Relaxed crystal structures

Y4GeS4 (C2/m), relaxed in r2SCAN:
{"group": "C2/m", "cell": {"a": 13.415, "b": 3.991, "c": 9.888, "beta": 120.73}, "sites": [["Ge", "2a", 0, 0, 0], ["Y", "4i", 0.2081, 0, 0.3031], ["Y", "4i", 0.4083, 0, 0.1123], ["S", "4i", 0.2021, 0, 0.8089], ["S", "4i", 0.3854, 0, 0.6081]]}

Na22Ge4S9 (P1), relaxed in r2SCAN:
{"group": "P1", "cell": {"a": 7.785, "b": 7.898, "c": 17.012, "alpha": 83.23, "beta": 101.01, "gamma": 119.96}, "sites": [["Ge", "1a", 0.034, 0, 0.1013], ["Ge", "1a", 0.0592, 0.1768, 0.9595], ["Ge", "1a", 0.7233, 0.9902, 1.0085], ["Ge", "1a", -0.1092, 0.8018, 0.9703], ["Na", "1a", 0.3518, 0.0198, 0.0129], ["Na", "1a", 1.0071, 0.3636, 0.1005], ["Na", "1a", 0.658, 0.6338, 0.1138], ["Na", "1a", 0.3971, 0.6062, 0.9093], ["Na", "1a", 0.7229, -0.0057, 0.2203], ["Na", "1a", 0.0749, 0.6976, 0.2285], ["Na", "1a", 0.3667, 0.2902, 0.2303], ["S", "1a", 0.427, -0.0081, 0.2904], ["S", "1a", 0.0717, 0.3409, 0.2717], ["S", "1a", 0.7259, 0.6427, 0.2769], ["Na", "1a", 0.0908, -0.0153, 0.3399], ["Na", "1a", 0.4304, 0.6525, 0.341], ["Na", "1a", 0.7694, 0.3239, 0.341], ["Na", "1a", 0.4785, -0.0195, 0.4552], ["Na", "1a", 0.1413, 0.3143, 0.4524], ["Na", "1a", 0.8036, 0.6417, 0.4532], ["S", "1a", 0.1605, -0.0258, 0.5065], ["S", "1a", 0.4913, 0.6387, 0.5092], ["S", "1a", 0.8328, 0.3145, 0.5098], ["Na", "1a", 0.8505, -0.0281, 0.565], ["Na", "1a", 0.1857, 0.64, 0.57], ["Na", "1a", 0.5155, 0.3052, 0.5701], ["Na", "1a", 0.234, -0.043, 0.6829], ["Na", "1a", 0.5576, 0.6312, 0.6826], ["Na", "1a", 0.8959, 0.3028, 0.6809], ["S", "1a", 0.9105, -0.0425, 0.7254], ["S", "1a", 0.257, 0.6276, 0.7516], ["S", "1a", 0.5804, 0.2951, 0.7377], ["Na", "1a", 0.6624, -0.0002, 0.8084], ["Na", "1a", 0.2507, 0.2581, 0.7916], ["Na", "1a", 0.9218, 0.6288, 0.803]]}

Sr4GeS2 (I41/amd), relaxed in r2SCAN:
{"group": "I4_1/amd", "origin": 2, "cell": {"a": 9.644, "c": 9.645}, "sites": [["Sr", "16h", 0, 0.0629, 0.1961], ["Ge", "4a", 0, 0.75, 0.125], ["S", "8d", 0, 0, 0.5]]}

Ba3Ge2S2 (P2/c), relaxed in r2SCAN:
{"group": "P2/c", "cell": {"a": 13.119, "b": 9.259, "c": 7.948, "beta": 95.96}, "sites": [["Ba", "4g", 0.2217, 0.3865, 0.0512], ["Ba", "4g", 0.216, 0.8868, 0.0263], ["Ba", "2f", 0.5, 0.1238, 0.25], ["Ba", "2f", 0.5, 0.6242, 0.25], ["S", "4g", 0.366, 0.371, 0.3947], ["S", "4g", 0.3532, 0.8678, 0.3882], ["Ge", "4g", 0.0562, 0.3613, 0.3816], ["Ge", "4g", 0.062, 0.1469, 0.1472]]}

Ca3Ge2S2 (R-3m), relaxed in r2SCAN:
{"group": "R-3m", "cell": {"a": 4.013, "c": 34.65}, "sites": [["Ca", "3a", 0, 0, 0], ["Ca", "6c", 0, 0, 0.4282], ["S", "6c", 0, 0, 0.2858], ["Ge", "6c", 0, 0, 0.1517]]}

Li12Ge2S5 (R-3m), relaxed in r2SCAN:
{"group": "R-3m", "cell": {"a": 4.027, "c": 64.597}, "sites": [["S", "3a", 0, 0, 0], ["S", "6c", 0, 0, 0.2825], ["S", "6c", 0, 0, 0.435], ["Ge", "6c", 0, 0, 0.1581], ["Li", "6c", 0, 0, 0.3206], ["Li", "6c", 0, 0, 0.0381], ["Li", "6c", 0, 0, 0.3969], ["Li", "6c", 0, 0, 0.2443], ["Li", "6c", 0, 0, 0.1144], ["Li", "6c", 0, 0, 0.473]]}

Li12Ge2S5 (R-3m), relaxed in r2SCANh:
{"group": "R-3m", "cell": {"a": 4.022, "c": 64.504}, "sites": [["S", "3a", 0, 0, 0], ["S", "6c", 0, 0, 0.2825], ["S", "6c", 0, 0, 0.435], ["Ge", "6c", 0, 0, 0.1581], ["Li", "6c", 0, 0, 0.3206], ["Li", "6c", 0, 0, 0.0381], ["Li", "6c", 0, 0, 0.3969], ["Li", "6c", 0, 0, 0.2443], ["Li", "6c", 0, 0, 0.1144], ["Li", "6c", 0, 0, 0.473]]}

Li12Ge2S5 (R-3m), relaxed in r2SCANh:
{"group": "R-3m", "cell": {"a": 3.996, "c": 65.763}, "sites": [["S", "3a", 0, 0, 0], ["S", "6c", 0, 0, 0.3834], ["S", "6c", 0, 0, 0.2333], ["Ge", "6c", 0, 0, 0.1577], ["Li", "6c", 0, 0, 0.3459], ["Li", "6c", 0, 0, 0.0375], ["Li", "6c", 0, 0, 0.2708], ["Li", "6c", 0, 0, 0.4209], ["Li", "6c", 0, 0, 0.113], ["Li", "6c", 0, 0, 0.1966]]}

Li12Ge2S5 (R-3m), relaxed in r2SCANh:
{"group": "R-3m", "cell": {"a": 4.004, "c": 130.404}, "sites": [["S", "3a", 0, 0, 0], ["S", "3b", 0, 0, 0.5], ["S", "6c", 0, 0, 0.3081], ["S", "6c", 0, 0, 0.3837], ["S", "6c", 0, 0, 0.1415], ["S", "6c", 0, 0, 0.217], ["Ge", "6c", 0, 0, 0.0797], ["Ge", "6c", 0, 0, 0.4218], ["Li", "6c", 0, 0, 0.327], ["Li", "6c", 0, 0, 0.0189], ["Li", "6c", 0, 0, 0.3648], ["Li", "6c", 0, 0, 0.2892], ["Li", "6c", 0, 0, 0.0569], ["Li", "6c", 0, 0, 0.4022], ["Li", "6c", 0, 0, 0.1604], ["Li", "6c", 0, 0, 0.4811], ["Li", "6c", 0, 0, 0.1981], ["Li", "6c", 0, 0, 0.1226], ["Li", "6c", 0, 0, 0.4433], ["Li", "6c", 0, 0, 0.2358]]}

Mg9Ge2S8 (R3m), relaxed in r2SCAN:
{"group": "R3m", "cell": {"a": 3.987, "c": 94.53}, "sites": [["Ge", "3a", 0, 0, 0.0054], ["Ge", "3a", 0, 0, 0.3271], ["Mg", "3a", 0, 0, 0.034], ["Mg", "3a", 0, 0, 0.7354], ["Mg", "3a", 0, 0, 0.4368], ["Mg", "3a", 0, 0, 0.1382], ["Mg", "3a", 0, 0, 0.8396], ["Mg", "3a", 0, 0, 0.541], ["Mg", "3a", 0, 0, 0.2423], ["Mg", "3a", 0, 0, 0.9437], ["Mg", "3a", 0, 0, 0.645], ["S", "3a", 0, 0, 0.7095], ["S", "3a", 0, 0, 0.4109], ["S", "3a", 0, 0, 0.1123], ["S", "3a", 0, 0, 0.8137], ["S", "3a", 0, 0, 0.5151], ["S", "3a", 0, 0, 0.2165], ["S", "3a", 0, 0, 0.9178], ["S", "3a", 0, 0, 0.6192]]}
